Relaxed structures from a DFT study of a free-standing (111) film of 2 cation layers cut from polar orthorhombic (Pca21) ZrO2; polar axis c, with 4 × (O replaced by 2 F) on each face per 46 Å² cell, faces named by its polarization as cut

They can include metastable forms, forms that only their symmetry keeps from distorting, and reference structures, such as a clean host or a free molecule. Many lattices were held, and may come from another functional. Learned potentials proposed many of the starting structures, and made any amorphous part.

A film (16 F, 8 O and 8 Zr atoms), relaxed in r2SCAN+rVV10:
32
Lattice="7.1749 0 0 3.5716 6.3778 0 0 0 23" pbc="T T F"
F 3.217 4.624 7.024
F 1.331 2.13 7.276
F 5.585 4.372 8.103
F 6.381 0.464 8.181
F 3.979 0.022 8.276
Zr 3.574 4.952 8.839
O 3.716 2.711 9.032
F 1.56 0.106 9.086
Zr 1.815 2.197 9.1
O 8.802 4.25 9.289
F 6.818 2.633 9.513
Zr 6.9 4.898 9.576
Zr 5.123 1.257 9.658
F 4.999 4.53 10.541
O 10.117 6.356 10.603
O 3.705 0.15 10.67
F 1.814 1.822 11.192
O 4.833 2.17 11.503
F 7.166 4.063 11.546
Zr 7.081 0.037 12.53
Zr 3.471 0.979 12.6
Zr 5.427 3.736 12.724
O 3.409 4.31 12.706
O 5.47 5.941 12.77
F 6.834 1.97 13.037
O 8.494 6.077 13.121
F 2.096 2.226 13.74
F 4.54 2.366 14.011
Zr 9.037 4.297 14.123
F 6.929 4.135 14.195
F 10.412 5.825 14.638
F 9.124 3.966 15.976
